Relaxed point defects in NdYZn2As2O2 (R3m)

Each is one defect in a periodic cell, named by the atoms that it adds and removes. Nearby atoms may have rearranged, and its site needn't be the most stable one. Unless it was free, the lattice is the bulk crystal's, which may come from another functional.

One interstitial As atom (As15Nd7O14Y7Zn14, charge +2, atomic moments summing to 0.6 μB), loosely relaxed in r2SCAN:
57
Lattice="-10.004 -3.4655 0 -8.0032 6.931 0 -2.0008 -1.1552 -10.4319" pbc="T T T"
O -9.995 -3.457 -9.563
O -15.998 -0.01 -9.581
O -12.013 0.004 -9.564
O -8.024 0.001 -9.569
O -3.996 -0.017 -9.541
O -13.998 3.478 -9.486
O -10.007 3.477 -9.549
Nd -6.01 1.147 -8.969
Nd -17.996 1.154 -8.962
Nd -10.014 1.153 -8.952
Nd -11.994 -2.311 -8.945
Nd -8.012 -2.3 -8.929
Nd -14.008 1.146 -8.945
Nd -11.994 4.616 -8.914
As -14.008 -1.134 -6.872
As -16.019 2.287 -6.862
As -7.971 2.3 -6.877
As -9.999 -1.152 -6.839
As -6.035 -1.14 -6.805
As -11.997 2.274 -6.799
As -9.957 5.794 -6.807
Zn -3.997 0.04 -6.139
Zn -14.04 3.446 -6.099
Zn -9.95 3.447 -6.107
Zn -9.944 -3.423 -6.043
Zn -11.988 -0.045 -6.043
Zn -8.046 0.031 -6.042
Zn -5.997 3.461 -6.038
Zn -14.017 -1.093 -4.355
Zn -10.008 -1.158 -4.259
Zn -12.036 2.046 -4.258
Zn -16.082 2.208 -4.32
Zn -7.906 2.304 -4.343
Zn -9.778 5.949 -4.257
Zn -6.278 -1.053 -4.246
As -11.975 4.653 -4.204
As -9.887 -3.419 -3.357
As -4.037 0.082 -3.38
As -14.119 3.421 -3.424
As -5.978 3.431 -3.391
As -9.915 3.452 -3.407
As -12.016 -0.113 -3.346
As -8.123 0.089 -3.348
Y -14.014 1.129 -1.353
Y -8.002 -2.285 -1.328
Y -1.985 1.137 -1.318
Y -10.034 1.157 -1.332
Y -6.038 1.165 -1.343
Y -7.991 4.643 -1.332
Y -12.001 4.626 -1.249
O -15.99 2.303 -0.855
O -12.017 2.334 -0.864
O -8.026 2.334 -0.855
O -4.014 2.272 -0.861
O -10.006 -1.154 -0.839
O -5.99 -1.169 -0.85
O -10.009 5.765 -0.839

One interstitial Nd atom (As14Nd8O14Y7Zn14, charge +3), relaxed in r2SCAN:
57
Lattice="-10.004 -3.4655 0 -8.0032 6.931 0 -2.0008 -1.1552 -10.4319" pbc="T T T"
O -10.006 -3.464 -9.55
O -16.003 -0.006 -9.582
O -8.005 -0.003 -9.563
O -12.013 0.017 -9.546
O -3.985 -0.02 -9.534
O -14.01 3.486 -9.538
O -10.019 3.468 -9.548
Nd -18.012 1.141 -8.969
Nd -5.993 1.142 -8.972
Nd -14.018 1.159 -8.981
Nd -12.002 4.61 -8.983
Nd -11.992 -2.299 -8.929
Nd -8.024 -2.296 -8.949
Nd -10.003 1.146 -8.936
As -13.989 -0.997 -6.878
As -16.156 2.238 -6.875
As -7.867 2.211 -6.879
As -10.002 -1.156 -6.834
As -6.042 -1.161 -6.785
As -11.992 2.257 -6.78
As -9.97 5.791 -6.772
Zn -4.01 0.259 -6.24
Zn -14.219 3.31 -6.234
Zn -9.765 3.339 -6.212
Zn -10.003 -3.41 -5.951
Zn -8.038 -0.031 -5.954
Zn -5.999 3.463 -5.969
Zn -11.952 -0.02 -5.934
Nd -12.012 4.616 -5.099
Zn -10.006 -1.163 -4.267
Zn -14.052 -1.089 -4.285
Zn -16.048 2.233 -4.279
Zn -7.938 2.32 -4.277
Zn -6.235 -1.037 -3.896
Zn -9.806 5.917 -3.893
Zn -11.997 2.081 -3.822
As -4.021 0.076 -3.45
As -14.065 3.434 -3.443
As -9.942 3.463 -3.436
As -6.007 3.463 -3.371
As -9.854 -3.392 -3.335
As -12.012 -0.162 -3.334
As -8.153 0.102 -3.336
Y -8.011 -2.302 -1.309
Y -14.036 1.137 -1.347
Y -9.995 1.158 -1.303
Y -6.007 1.18 -1.334
Y -1.983 1.168 -1.31
Y -12.013 4.642 -1.297
Y -7.975 4.6 -1.334
O -5.992 -1.162 -0.874
O -12.007 2.346 -0.89
O -3.998 2.298 -0.851
O -10.015 5.764 -0.88
O -9.999 -1.15 -0.815
O -16.004 2.288 -0.848
O -7.997 2.319 -0.833

One interstitial Nd atom (As14Nd8O14Y7Zn14, charge +2, atomic moments summing to 0.6 μB), relaxed in r2SCAN:
57
Lattice="-10.004 -3.4655 0 -8.0032 6.931 0 -2.0008 -1.1552 -10.4319" pbc="T T T"
O -10.006 -3.467 -9.552
O -16 0.004 -9.576
O -8.003 -0.001 -9.562
O -3.992 -0.011 -9.552
O -12.01 0.022 -9.544
O -14.014 3.485 -9.537
O -10.024 3.462 -9.549
Nd -18.019 1.139 -8.965
Nd -14.014 1.162 -8.964
Nd -5.994 1.151 -8.972
Nd -12.004 4.622 -8.979
Nd -11.996 -2.3 -8.937
Nd -8.028 -2.294 -8.943
Nd -10.001 1.151 -8.932
As -13.989 -1.024 -6.874
As -16.15 2.239 -6.875
As -7.875 2.212 -6.874
As -10.026 -1.151 -6.832
As -6.06 -1.149 -6.818
As -12 2.284 -6.792
As -9.948 5.796 -6.818
Zn -4.001 0.214 -6.248
Zn -14.234 3.35 -6.227
Zn -9.752 3.378 -6.189
Zn -10.008 -3.416 -5.957
Zn -8.047 -0.036 -5.963
Zn -5.992 3.456 -5.974
Zn -11.975 0.013 -5.945
Nd -12.01 4.613 -5.095
Zn -10.013 -1.154 -4.268
Zn -14.034 -1.127 -4.275
Zn -16.044 2.238 -4.283
Zn -7.921 2.328 -4.271
Zn -6.253 -1.084 -3.914
Zn -9.796 5.887 -3.887
Zn -12.006 2.125 -3.809
As -4.015 0.046 -3.432
As -14.101 3.425 -3.393
As -9.912 3.45 -3.398
As -5.978 3.461 -3.378
As -9.857 -3.39 -3.344
As -12.012 -0.138 -3.344
As -8.148 0.103 -3.347
Y -8.004 -2.303 -1.315
Y -14.033 1.139 -1.341
Y -9.994 1.156 -1.306
Y -6.007 1.171 -1.338
Y -1.989 1.167 -1.328
Y -12.009 4.63 -1.297
Y -7.972 4.593 -1.338
O -5.991 -1.154 -0.866
O -12.001 2.341 -0.873
O -4.002 2.295 -0.854
O -10.008 5.768 -0.877
O -9.998 -1.153 -0.823
O -16.01 2.284 -0.846
O -7.991 2.313 -0.83

One interstitial Y atom (As14Nd7O14Y8Zn14, charge +3), loosely relaxed in r2SCAN:
57
Lattice="-10.004 -3.4655 0 -8.0032 6.931 0 -2.0008 -1.1552 -10.4319" pbc="T T T"
O -10.007 -3.463 -9.575
O -16.001 -0.007 -9.612
O -12.016 0.025 -9.57
O -8.004 -0.004 -9.591
O -3.986 -0.021 -9.563
O -14.004 3.492 -9.563
O -10.017 3.472 -9.577
Nd -11.994 -2.296 -8.956
Nd -8.022 -2.299 -8.968
Nd -18.009 1.141 -9
Nd -9.999 1.149 -8.968
Nd -5.993 1.148 -8.999
Nd -14.021 1.166 -8.997
Nd -11.998 4.613 -9.001
As -10 -1.154 -6.858
As -13.991 -1.01 -6.901
As -16.141 2.248 -6.899
As -7.878 2.215 -6.903
As -6.016 -1.169 -6.784
As -11.988 2.288 -6.774
As -9.988 5.781 -6.776
Zn -4.002 0.25 -6.215
Zn -14.211 3.322 -6.206
Zn -9.767 3.349 -6.197
Zn -9.998 -3.413 -5.977
Zn -11.957 -0.022 -5.971
Zn -8.038 -0.026 -5.974
Zn -6.002 3.464 -5.988
Y -12.006 4.619 -5.121
Zn -10.01 -1.162 -4.281
Zn -14.055 -1.12 -4.296
Zn -16.02 2.249 -4.291
Zn -7.959 2.327 -4.287
Zn -6.242 -1.033 -4.023
Zn -11.994 2.065 -3.979
Zn -9.795 5.917 -4.015
As -4.019 0.027 -3.489
As -14.025 3.456 -3.483
As -9.98 3.48 -3.478
As -9.858 -3.401 -3.359
As -12.022 -0.152 -3.359
As -8.143 0.098 -3.355
As -6.007 3.464 -3.401
Y -14.026 1.141 -1.381
Y -6.009 1.175 -1.369
Y -7.98 4.608 -1.368
Y -8.005 -2.293 -1.34
Y -10.007 1.166 -1.337
Y -1.98 1.159 -1.346
Y -12.013 4.638 -1.332
O -5.991 -1.162 -0.891
O -15.995 2.299 -0.881
O -12.011 2.348 -0.905
O -8.004 2.324 -0.866
O -3.996 2.285 -0.883
O -10.016 5.763 -0.9
O -10 -1.143 -0.844

One interstitial Y atom (As14Nd7O14Y8Zn14, charge +2, atomic moments summing to 0.6 μB), relaxed in r2SCAN:
57
Lattice="-10.004 -3.4655 0 -8.0032 6.931 0 -2.0008 -1.1552 -10.4319" pbc="T T T"
O -10.006 -3.466 -9.576
O -15.996 0 -9.607
O -12.01 0.028 -9.568
O -8.005 -0.001 -9.59
O -3.99 -0.013 -9.579
O -14.01 3.488 -9.562
O -10.019 3.467 -9.578
Nd -11.994 -2.298 -8.964
Nd -8.026 -2.296 -8.965
Nd -18.012 1.139 -8.995
Nd -14.014 1.166 -8.984
Nd -9.999 1.155 -8.963
Nd -5.995 1.153 -9.001
Nd -12 4.623 -9.005
As -13.987 -1.038 -6.894
As -16.133 2.249 -6.893
As -7.885 2.215 -6.899
As -10.024 -1.151 -6.849
As -6.039 -1.156 -6.821
As -12 2.315 -6.787
As -9.958 5.782 -6.818
Zn -3.995 0.199 -6.238
Zn -14.228 3.364 -6.195
Zn -9.757 3.377 -6.184
Zn -10.003 -3.42 -5.976
Zn -11.978 0.013 -5.978
Zn -8.044 -0.035 -5.985
Zn -5.993 3.454 -6.003
Y -12.004 4.621 -5.117
Zn -10.016 -1.153 -4.272
Zn -14.038 -1.149 -4.287
Zn -16.019 2.254 -4.287
Zn -7.942 2.334 -4.284
Zn -6.252 -1.08 -4.03
Zn -12.004 2.114 -3.972
Zn -9.792 5.889 -4.001
As -4.018 0.008 -3.473
As -9.867 -3.399 -3.365
As -12.022 -0.124 -3.369
As -8.132 0.097 -3.368
As -14.061 3.448 -3.434
As -9.95 3.467 -3.443
As -5.983 3.463 -3.41
Y -14.023 1.145 -1.377
Y -6.007 1.167 -1.37
Y -1.987 1.158 -1.361
Y -7.976 4.602 -1.371
Y -8.001 -2.295 -1.346
Y -10.005 1.164 -1.339
Y -12.009 4.628 -1.331
O -5.99 -1.155 -0.888
O -16 2.295 -0.88
O -12.005 2.343 -0.892
O -7.998 2.319 -0.864
O -4 2.284 -0.886
O -10.008 5.766 -0.9
O -10.001 -1.147 -0.85

One interstitial Zn atom (As14Nd7O14Y7Zn15, charge +2), loosely relaxed in r2SCAN:
57
Lattice="-10.004 -3.4655 0 -8.0032 6.931 0 -2.0008 -1.1552 -10.4319" pbc="T T T"
O -10.003 -3.461 -9.606
O -16.001 -0.012 -9.632
O -12.013 0.016 -9.604
O -8.009 0.003 -9.617
O -3.988 -0.007 -9.598
O -14.003 3.482 -9.591
O -10.002 3.477 -9.609
Nd -11.997 -2.3 -8.981
Nd -8.013 -2.304 -8.987
Nd -18 1.147 -9.006
Nd -5.991 1.145 -9.007
Nd -14.016 1.163 -9.005
Nd -10.004 1.154 -8.996
Nd -11.996 4.619 -9.007
As -9.997 -1.153 -6.869
As -13.992 -1.087 -6.895
As -16.068 2.278 -6.899
As -7.946 2.266 -6.9
As -5.986 -1.165 -6.833
As -12.008 2.315 -6.824
As -9.991 5.769 -6.835
Zn -3.982 0.12 -6.154
Zn -14.114 3.409 -6.153
Zn -9.895 3.411 -6.161
Zn -9.991 -3.432 -6.032
Zn -11.977 -0.006 -6.024
Zn -8.006 -0.011 -6.025
Zn -6.001 3.463 -6.033
Zn -12.005 4.619 -5.044
Zn -10.008 -1.16 -4.276
Zn -16.005 2.265 -4.299
Zn -8.002 2.335 -4.307
Zn -4.046 2.309 -4.301
Zn -6.144 -1.085 -4.151
Zn -9.869 5.865 -4.169
Zn -12.018 2.16 -4.138
As -4.006 -0.014 -3.478
As -14.008 3.473 -3.478
As -10.025 3.495 -3.48
As -9.914 -3.432 -3.41
As -12.03 -0.085 -3.412
As -8.076 0.067 -3.409
As -6.013 3.463 -3.428
Y -8.007 -2.289 -1.383
Y -14.01 1.141 -1.41
Y -10.017 1.163 -1.382
Y -6.014 1.163 -1.399
Y -1.981 1.152 -1.38
Y -12.007 4.632 -1.363
Y -7.991 4.629 -1.397
O -5.997 -1.161 -0.902
O -10 -1.144 -0.88
O -15.987 2.31 -0.905
O -12.011 2.324 -0.911
O -8.016 2.328 -0.901
O -4.002 2.28 -0.907
O -10.007 5.773 -0.907

O in place of one As atom (As13Nd7O15Y7Zn14, charge +1), loosely relaxed in r2SCAN:
56
Lattice="-10.004 -3.4655 0 -8.0032 6.931 0 -2.0008 -1.1552 -10.4319" pbc="T T T"
O -10.021 -3.453 -9.566
O -16.008 -0.028 -9.561
O -12.023 0.029 -9.615
O -8.01 -0.033 -9.621
O -4.005 -0.001 -9.585
O -13.973 3.481 -9.559
O -9.967 3.469 -9.614
Nd -8.009 -2.322 -8.964
Nd -14.01 1.148 -8.965
Nd -10.001 1.147 -8.969
Nd -17.996 1.156 -8.952
Nd -12.017 -2.297 -8.927
Nd -6.008 1.127 -8.936
Nd -11.965 4.63 -8.943
As -14.008 -1.162 -6.823
As -6 -1.161 -6.79
As -10.006 -1.145 -6.836
As -16.009 2.304 -6.8
As -11.992 2.302 -6.8
As -8.002 2.306 -6.835
As -9.982 5.774 -6.82
Zn -13.997 3.457 -6.278
Zn -9.995 -3.437 -6.018
Zn -12.009 0.001 -6.012
Zn -8.004 0.003 -6.021
Zn -3.982 -0.006 -6.014
Zn -9.993 3.476 -6.019
Zn -5.999 3.462 -6.018
Zn -5.99 -1.483 -4.166
Zn -10.039 -1.066 -4.19
Zn -4.05 2.243 -4.191
Zn -8.007 2.3 -4.223
Zn -15.757 2.47 -4.158
Zn -12.285 2.453 -4.161
Zn -9.931 5.757 -4.187
O -14.014 3.457 -3.693
As -9.911 -3.411 -3.423
As -7.924 -0.056 -3.42
As -4.023 -0.108 -3.415
As -12.096 0.076 -3.416
As -10.089 3.431 -3.42
As -5.992 3.553 -3.42
Y -9.999 1.153 -1.401
Y -5.993 1.16 -1.409
Y -1.998 1.156 -1.376
Y -8.007 4.623 -1.402
Y -8.041 -2.282 -1.342
Y -14.014 1.11 -1.337
Y -11.955 4.641 -1.332
O -5.997 -1.274 -0.902
O -10.01 -1.142 -0.855
O -7.994 2.301 -0.888
O -4.008 2.3 -0.858
O -15.918 2.365 -0.898
O -12.101 2.359 -0.901
O -9.975 5.77 -0.861

O in place of one Nd atom (As14Nd6O15Y7Zn14, charge -3), loosely relaxed in r2SCAN:
56
Lattice="-10.004 -3.4655 0 -8.0032 6.931 0 -2.0008 -1.1552 -10.4319" pbc="T T T"
O -14.432 3.296 -9.766
O -12.008 -0.097 -9.668
O -4.031 0.41 -9.664
O -9.602 3.326 -9.717
O -9.986 -3.407 -9.593
O -16.019 0.031 -9.613
O -8.012 0.049 -9.583
Nd -13.932 1.216 -9.064
Nd -12.023 -2.313 -8.97
Nd -8.011 -2.26 -8.973
Nd -17.976 1.201 -8.98
Nd -10.097 1.248 -8.98
Nd -6.032 1.206 -8.984
O -12.046 2.301 -8.29
As -10.015 -1.092 -6.86
As -5.962 -1.132 -6.933
As -10.012 5.792 -6.911
As -13.981 -1.07 -6.85
As -15.956 2.356 -6.84
As -8.009 2.36 -6.838
As -12.004 2.381 -6.464
Zn -3.982 0.059 -6.18
Zn -10.019 -3.438 -6.11
Zn -7.946 0.021 -6.118
Zn -6.001 3.52 -6.058
Zn -14.001 3.579 -5.979
Zn -9.98 3.558 -5.992
Zn -11.986 0.062 -5.913
Zn -5.973 -1.068 -4.353
Zn -14.079 -1.092 -4.263
Zn -9.978 -1.132 -4.294
Zn -8.033 2.313 -4.272
Zn -16.02 2.355 -4.265
Zn -10.011 5.866 -4.331
As -7.99 0.02 -3.471
As -4.003 0.081 -3.476
As -10 -3.41 -3.448
As -12.016 -0.077 -3.367
As -6.064 3.531 -3.412
As -14.034 3.57 -3.41
As -9.956 3.56 -3.416
Zn -11.999 2.315 -3.331
Y -7.951 -2.26 -1.394
Y -9.928 1.063 -1.408
Y -14.087 1.152 -1.371
Y -6.045 1.233 -1.371
Y -11.967 4.818 -1.362
Y -1.992 1.143 -1.319
Y -8.074 4.737 -1.335
O -11.956 2.225 -1.022
O -10.015 5.849 -1.007
O -9.911 -1.205 -0.912
O -6.045 -0.985 -0.917
O -8.061 2.26 -0.901
O -15.939 2.44 -0.915
O -4.111 2.359 -0.906

O in place of one Nd atom (As14Nd6O15Y7Zn14, charge -5), loosely relaxed in r2SCAN:
56
Lattice="-10.004 -3.4655 0 -8.0032 6.931 0 -2.0008 -1.1552 -10.4319" pbc="T T T"
O -3.211 -0.651 -10.099
O -14.083 -1.484 -9.999
O -9.548 3.214 -9.652
O -10.024 -3.39 -9.554
O -14.581 3.057 -9.597
O -7.996 -0.055 -9.527
O -16.217 0.031 -9.487
O -11.899 0.079 -9.527
Nd -12.131 -2.366 -9.036
Nd -14.042 0.896 -8.993
Nd -18.086 1.249 -8.962
Nd -8.04 -2.353 -8.913
Nd -9.974 1.146 -8.933
Nd -6.029 1.218 -8.95
As -12.062 2.328 -7.006
As -5.938 -1.163 -6.911
As -7.961 2.28 -6.851
As -10.023 -1.207 -6.766
As -10.011 5.775 -6.804
As -14.008 -1.22 -6.694
As -16.051 2.306 -6.712
Zn -10.042 3.428 -6.168
Zn -11.996 0.071 -6.086
Zn -13.999 3.485 -6.113
Zn -7.947 -0.053 -6.043
Zn -3.978 -0.079 -5.963
Zn -6 3.467 -5.965
Zn -10.065 -3.5 -5.876
Zn -12.067 2.307 -4.435
Zn -5.951 -1.147 -4.252
Zn -8 2.257 -4.295
Zn -10.033 -1.191 -4.178
Zn -9.976 5.733 -4.222
Zn -3.978 2.23 -4.11
Zn -16.065 2.335 -4.118
As -10.03 3.392 -3.634
As -7.982 -0.025 -3.472
As -12.012 0.074 -3.462
As -14.005 3.468 -3.46
As -6.028 3.444 -3.374
As -10.07 -3.477 -3.204
As -3.926 -0.074 -3.245
Y -7.992 -2.241 -1.344
Y -14.086 1.108 -1.278
Y -6.015 1.071 -1.343
Y -9.999 1.395 -1.292
Y -8.09 4.446 -1.258
Y -11.891 -1.822 -1.246
Y -12.074 4.349 -1.236
O -9.749 -0.895 -0.97
O -6.077 -1.122 -0.856
O -12.167 2.152 -0.932
O -7.901 2.166 -0.905
O -4.191 2.272 -0.866
O -15.865 2.457 -0.876
O -10.053 3.95 -0.701

O in place of one Y atom (As14Nd7O15Y6Zn14, charge -3), loosely relaxed in r2SCAN:
56
Lattice="-10.004 -3.4655 0 -8.0032 6.931 0 -2.0008 -1.1552 -10.4319" pbc="T T T"
O -14.128 2.973 -10.412
O -10.112 -3.56 -9.588
O -16.084 -0.032 -9.569
O -11.895 -0.027 -9.58
O -7.977 0.07 -9.57
O -4.015 0.109 -9.566
O -9.938 3.406 -9.573
O -13.991 3.894 -9.21
Nd -8.133 -2.278 -9.086
Nd -13.993 1.103 -9.103
Nd -12.015 -2.306 -8.964
Nd -18.003 1.124 -8.96
Nd -9.985 1.16 -8.965
Nd -11.851 4.706 -9.032
Nd -6.005 1.15 -8.95
As -14.003 -1.166 -6.884
As -9.986 -1.181 -6.926
As -15.972 2.31 -6.943
As -11.998 2.323 -6.88
As -7.999 2.312 -6.854
As -5.972 -1.173 -6.83
As -10.015 5.769 -6.818
Zn -9.97 -3.497 -6.086
Zn -11.999 0.014 -6.093
Zn -7.966 -0.005 -6.061
Zn -5.99 3.49 -6.076
Zn -13.994 3.456 -5.984
Zn -10.008 3.454 -5.954
Zn -4.004 0.015 -5.947
Zn -10.009 -1.18 -4.321
Zn -15.949 2.318 -4.288
Zn -5.975 -1.201 -4.155
Zn -4.023 2.233 -4.249
Zn -8.061 2.329 -4.242
Zn -12.011 2.326 -4.137
Zn -10.058 5.743 -4.094
As -12.009 -0.034 -3.555
As -9.986 -3.478 -3.542
As -8.023 -0.006 -3.524
As -6.009 3.465 -3.49
As -14.007 3.445 -3.365
As -10.017 3.459 -3.35
As -4.016 -0.013 -3.34
Y -8.076 -2.333 -1.41
Y -14.01 1.069 -1.395
Y -9.956 1.086 -1.403
Y -6.058 1.18 -1.4
Y -1.979 1.218 -1.387
Y -7.953 4.652 -1.396
O -9.998 -1.165 -0.909
O -16.009 2.265 -0.891
O -7.964 2.326 -0.892
O -4.034 2.304 -0.885
O -6.611 -0.84 -0.832
O -11.986 1.531 -0.83
O -9.44 6.127 -0.813

O in place of one Y atom (As14Nd7O15Y6Zn14, charge -5), loosely relaxed in r2SCAN:
56
Lattice="-10.004 -3.4655 0 -8.0032 6.931 0 -2.0008 -1.1552 -10.4319" pbc="T T T"
O -5.991 -1.103 -10.315
O -10.054 -3.623 -9.613
O -11.918 -0.062 -9.584
O -16.095 -0.018 -9.577
O -10.005 3.377 -9.593
O -8.114 0.137 -9.524
O -3.875 0.177 -9.535
O -13.958 3.195 -9.469
Nd -7.756 -2.317 -9.244
Nd -12.189 4.645 -9.214
Nd -14.012 1.014 -9.06
Nd -11.91 -2.349 -8.981
Nd -6.009 1.005 -9.037
Nd -18.056 1.082 -8.982
Nd -10.032 1.158 -8.974
As -9.933 -1.223 -6.953
As -13.993 -1.197 -6.9
As -16.001 2.284 -6.937
As -7.987 2.283 -6.859
As -10.053 5.704 -6.866
As -5.978 -1.201 -6.799
As -12.006 2.287 -6.826
Zn -10.015 -3.533 -6.1
Zn -11.959 -0.045 -6.095
Zn -7.978 -0.023 -6.053
Zn -5.978 3.461 -6.081
Zn -3.993 -0.008 -5.993
Zn -14.02 3.414 -6.003
Zn -9.997 3.421 -5.965
Zn -9.996 -1.217 -4.362
Zn -4.012 2.226 -4.296
Zn -15.983 2.27 -4.302
Zn -12.027 2.274 -4.159
Zn -8.057 2.307 -4.243
Zn -10.051 5.703 -4.16
Zn -5.997 -1.214 -4.124
As -10.006 -3.507 -3.552
As -11.997 -0.088 -3.524
As -8.031 -0.021 -3.516
As -5.999 3.415 -3.486
As -4.015 -0.038 -3.414
As -14.031 3.425 -3.387
As -10.033 3.432 -3.351
Y -8.121 -2.357 -1.406
Y -9.971 1.049 -1.395
Y -14.006 1.137 -1.394
Y -7.941 4.571 -1.401
Y -5.904 1.096 -1.299
Y -2.163 1.099 -1.3
O -9.982 -1.182 -0.919
O -6.603 -0.918 -0.886
O -11.978 1.698 -0.854
O -16.033 2.228 -0.908
O -8.005 2.273 -0.912
O -4.04 2.471 -0.945
O -9.41 6.055 -0.889

O in place of one Zn atom (As14Nd7O15Y7Zn13, charge -2), loosely relaxed in r2SCAN:
56
Lattice="-10.004 -3.4655 0 -8.0032 6.931 0 -2.0008 -1.1552 -10.4319" pbc="T T T"
O -12.002 0.126 -9.687
O -9.981 -3.396 -9.649
O -16.035 0.042 -9.592
O -7.981 0.03 -9.601
O -4.037 0.153 -9.615
O -13.987 3.507 -9.616
O -10.023 3.493 -9.635
Nd -12.007 -2.225 -9.062
Nd -7.993 -2.277 -8.996
Nd -18.026 1.239 -9.008
Nd -14.026 1.201 -8.989
Nd -9.984 1.184 -9.021
Nd -6.016 1.217 -8.971
Nd -12.005 4.75 -8.969
As -2.002 -0.979 -7.072
As -14.001 -1.109 -6.85
As -10.009 -1.129 -6.877
As -16.03 2.383 -6.876
As -12.002 2.367 -6.891
As -5.994 -1.069 -6.843
As -8.035 2.383 -6.835
Zn -10.027 3.742 -6.35
Zn -15.986 0.083 -6.056
Zn -14.014 3.538 -6.063
Zn -10.088 -3.47 -5.959
Zn -11.989 0.038 -6.045
Zn -8.035 0.036 -6.04
Zn -3.907 0.008 -5.947
Zn -12.048 2.219 -4.287
Zn -10.019 -1.23 -4.178
Zn -5.935 -1.129 -4.176
Zn -7.853 2.196 -4.23
Zn -4.019 2.222 -4.171
Zn -16.035 2.392 -4.187
As -9.932 3.283 -3.907
As -10.1 -3.549 -3.466
As -13.958 3.465 -3.456
As -5.98 3.499 -3.452
As -7.993 -0.07 -3.432
As -3.896 -0.085 -3.443
As -12.023 -0.03 -3.431
O -10.025 3.661 -2.011
Y -10.012 1.403 -1.506
Y -8.019 -2.288 -1.443
Y -14.033 1.191 -1.397
Y -5.96 1.158 -1.431
Y -1.992 1.217 -1.429
Y -11.932 4.677 -1.402
Y -8.096 4.657 -1.422
O -9.992 -1.171 -0.923
O -6 -1.101 -0.891
O -12.12 2.315 -0.89
O -7.899 2.303 -0.917
O -15.983 2.372 -0.895
O -4.027 2.364 -0.892
O -9.992 5.99 -0.809

O in place of one Zn atom (As14Nd7O15Y7Zn13, charge -4), loosely relaxed in r2SCAN:
56
Lattice="-10.004 -3.4655 0 -8.0032 6.931 0 -2.0008 -1.1552 -10.4319" pbc="T T T"
O -13.785 3.61 -9.722
O -10.091 -3.393 -9.533
O -16.006 -0.099 -9.52
O -11.942 0.044 -9.539
O -7.991 0.041 -9.532
O -3.962 0.045 -9.513
O -9.935 3.454 -9.524
Nd -7.927 -2.424 -8.986
Nd -17.934 1.203 -8.974
Nd -14.079 1.286 -8.971
Nd -11.999 -2.248 -8.948
Nd -5.984 1.115 -8.907
Nd -9.983 1.165 -8.907
Nd -11.926 4.657 -8.938
O -15.141 2.83 -7.61
As -5.99 -1.215 -6.855
As -11.997 2.356 -6.855
As -9.945 -1.165 -6.844
As -13.929 -1.107 -6.823
As -7.966 2.307 -6.788
As -10.022 5.796 -6.799
As -16.355 2.093 -6.526
Zn -7.925 -0.013 -6.06
Zn -4.059 0.003 -6.066
Zn -11.905 0.083 -6.049
Zn -9.997 3.465 -6.043
Zn -10.143 -3.349 -5.905
Zn -5.924 3.275 -5.892
Zn -5.993 -1.268 -4.367
Zn -12.087 2.382 -4.374
Zn -13.955 -1.176 -4.171
Zn -9.987 -1.092 -4.18
Zn -8.005 2.314 -4.161
Zn -15.954 2.343 -4.136
Zn -9.976 5.792 -4.146
As -7.946 -0.011 -3.407
As -4.016 -0.028 -3.421
As -12.003 0.067 -3.428
As -13.998 3.463 -3.404
As -10.028 3.478 -3.392
As -9.983 -3.392 -3.349
As -5.967 3.459 -3.323
Y -12.184 4.518 -1.383
Y -7.785 -2.392 -1.307
Y -9.951 1.161 -1.33
Y -5.951 1.205 -1.311
Y -1.958 1.19 -1.324
Y -13.968 1.387 -1.293
Y -7.999 4.651 -1.331
O -5.985 -1 -0.899
O -11.866 2.227 -0.888
O -16.089 2.259 -0.887
O -10.083 -1.052 -0.83
O -3.951 2.189 -0.82
O -7.98 2.333 -0.84
O -9.75 5.925 -0.831

As in place of one O atom (As15Nd7O13Y7Zn14, charge -1), loosely relaxed in r2SCAN:
56
Lattice="-10.004 -3.4655 0 -8.0032 6.931 0 -2.0008 -1.1552 -10.4319" pbc="T T T"
O -10.055 -3.464 -9.59
O -16.001 0.003 -9.57
O -11.981 0.041 -9.591
O -7.97 -0.033 -9.599
O -4.001 0.198 -9.542
O -14.197 3.37 -9.547
O -9.8 3.364 -9.542
Nd -12.002 -2.277 -8.933
Nd -8.044 -2.329 -8.946
Nd -14.003 1.138 -8.948
Nd -9.969 1.137 -8.947
Nd -17.981 1.169 -8.929
Nd -6.019 1.171 -8.941
Nd -11.985 4.644 -8.718
As -6.027 -1.157 -6.863
As -10.002 -1.143 -6.864
As -11.994 2.295 -6.873
As -14.002 -1.158 -6.846
As -15.999 2.305 -6.846
As -7.98 2.305 -6.848
As -9.981 5.785 -6.808
Zn -13.998 3.463 -6.055
Zn -9.981 -3.441 -5.995
Zn -12.005 0.003 -6.049
Zn -8.009 0.013 -6.026
Zn -4.006 -0.002 -6.005
Zn -9.981 3.46 -6.009
Zn -5.985 3.468 -6.039
Zn -13.989 -1.183 -4.259
Zn -10.006 -1.155 -4.257
Zn -6.026 -1.156 -4.251
Zn -16.053 2.291 -4.257
Zn -12.009 2.343 -4.258
Zn -7.999 2.295 -4.254
Zn -10.014 5.766 -4.037
As -12.004 0.045 -3.473
As -4.045 0.003 -3.46
As -9.994 3.429 -3.465
As -5.968 3.442 -3.452
As -14.053 3.452 -3.471
As -9.995 -3.434 -3.449
As -8.013 0.001 -3.435
Y -8.07 -2.299 -1.383
Y -12.004 -1.983 -1.356
Y -5.971 1.1 -1.389
Y -14.004 1.159 -1.38
Y -9.964 1.214 -1.384
Y -12.285 4.457 -1.361
Y -7.7 4.464 -1.355
As -9.993 5.767 -0.991
O -6.117 -1.179 -0.881
O -9.972 -1.046 -0.874
O -12.036 2.226 -0.881
O -7.927 2.225 -0.878
O -15.902 2.333 -0.871
O -4.047 2.383 -0.877
